Relaxed point defects in Ge3SSe2 (P3m1)

Each is one defect in a periodic cell, named by the atoms that it adds and removes. Nearby atoms may have rearranged, and its site needn't be the most stable one. Unless it was free, the lattice is the bulk crystal's, which may come from another functional.

Ge in place of one S atom (Ge28S8Se18, charge -2), relaxed in r2SCAN+rVV10:
54
Lattice="-11.578 0 0 -5.789 -10.0268 0 -5.789 3.3423 10.2841" pbc="T T T"
Ge -15.424 -6.75 0.016
Ge -7.694 -0.066 0.02
Ge -3.844 -0.073 0.002
Ge -11.546 -0.003 0.039
S -13.468 -7.765 1.241
S -9.711 -7.766 1.22
S -11.586 -4.361 1.228
S -7.766 -4.384 1.185
S -3.829 -4.377 1.188
S -9.606 -1.088 1.225
S -5.798 -1.087 1.235
S -1.977 -1.099 1.198
Ge -5.789 -7.782 1.337
Ge -5.769 -5.79 3.079
Ge -15.556 -8.898 3.17
Ge -7.561 -8.877 3.16
Ge -13.501 -5.64 3.237
Ge -9.637 -5.631 3.237
Ge -11.569 -2.273 3.255
Ge -7.677 -2.242 3.313
Ge -3.883 -2.241 3.322
Ge -5.78 1.042 3.284
Se -15.456 -6.675 4.572
Se -11.592 -6.659 4.647
Se -7.717 -6.665 4.575
Se -13.503 -3.314 4.648
Se -9.67 -3.314 4.638
Se -11.586 0.053 4.644
Se -5.795 -3.275 4.72
Se -7.726 0.043 4.651
Se -3.879 0.04 4.671
Ge -5.772 -1.163 6.555
Ge -15.429 -4.458 6.784
Ge -11.572 -4.495 6.839
Ge -7.712 -4.46 6.779
Ge -13.51 -1.164 6.755
Ge -9.629 -1.17 6.762
Ge -11.571 2.201 6.794
Ge -7.681 2.175 6.759
Ge -3.868 2.188 6.764
Se -15.457 -2.186 8.067
Se -7.719 -2.188 8.067
Se -5.797 1.138 8.076
Se -17.38 -5.495 8.162
Se -13.515 -5.521 8.191
Se -9.66 -5.528 8.188
Se -11.594 -2.198 8.195
Se -13.508 1.16 8.154
Se -9.673 1.156 8.155
Ge -17.346 -3.405 10.267
Ge -13.481 -3.417 10.275
Ge -11.557 -0.078 10.269
Ge -19.273 -0.023 10.265
Ge -15.417 -0.025 10.27

Ge in place of one Se atom (Ge28S9Se17, charge -2), relaxed in r2SCAN+rVV10:
54
Lattice="-11.578 0 0 -5.789 -10.0268 0 -5.789 3.3423 10.2841" pbc="T T T"
Ge -11.517 -6.681 0.023
Ge -7.747 -6.677 0.034
S -5.784 -1.133 1.099
S -1.941 -1.142 1.106
S -13.542 -7.745 1.215
S -5.783 -7.74 1.227
S -11.567 -4.411 1.211
S -7.777 -4.424 1.226
S -3.864 -4.357 1.222
S -9.666 -1.08 1.201
S -9.654 -7.614 1.264
Ge -9.637 -5.6 3.061
Ge -13.505 -5.63 3.232
Ge -5.783 -5.623 3.229
Ge -11.55 -2.275 3.232
Ge -7.735 -2.267 3.239
Ge -15.437 -8.953 3.288
Ge -11.578 -8.922 3.257
Ge -7.71 -8.917 3.261
Ge -3.856 -2.253 3.276
Se -11.594 -6.661 4.549
Se -7.73 -6.653 4.551
Se -13.53 -3.306 4.639
Se -9.661 -3.294 4.582
Se -5.799 -3.305 4.636
Se -15.454 -6.665 4.668
Se -11.598 0.043 4.655
Se -7.723 0.039 4.651
Se -3.876 0.079 4.663
Ge -15.431 -4.524 6.773
Ge -11.576 -4.481 6.772
Ge -7.712 -4.483 6.772
Ge -13.494 -1.156 6.789
Ge -5.789 -1.152 6.805
Ge -11.5 2.151 6.842
Ge -3.854 2.189 6.779
Ge -9.633 -1.039 6.856
Ge -7.782 2.158 6.853
Se -17.397 -5.519 8.14
Se -13.508 -5.517 8.141
Se -11.601 -2.211 8.122
Se -7.713 -2.21 8.144
Se -9.663 -5.502 8.171
Se -15.451 -2.202 8.172
Ge -9.655 1.131 8.246
Se -13.551 1.155 8.168
Se -5.777 1.155 8.182
Ge -9.613 3.032 10.048
Ge -11.381 0.024 10.14
Ge -7.839 0.003 10.168
Ge -17.345 3.244 10.243
Ge -13.473 3.245 10.234
Ge -21.208 -3.423 10.282
Ge -15.424 -0.097 10.269
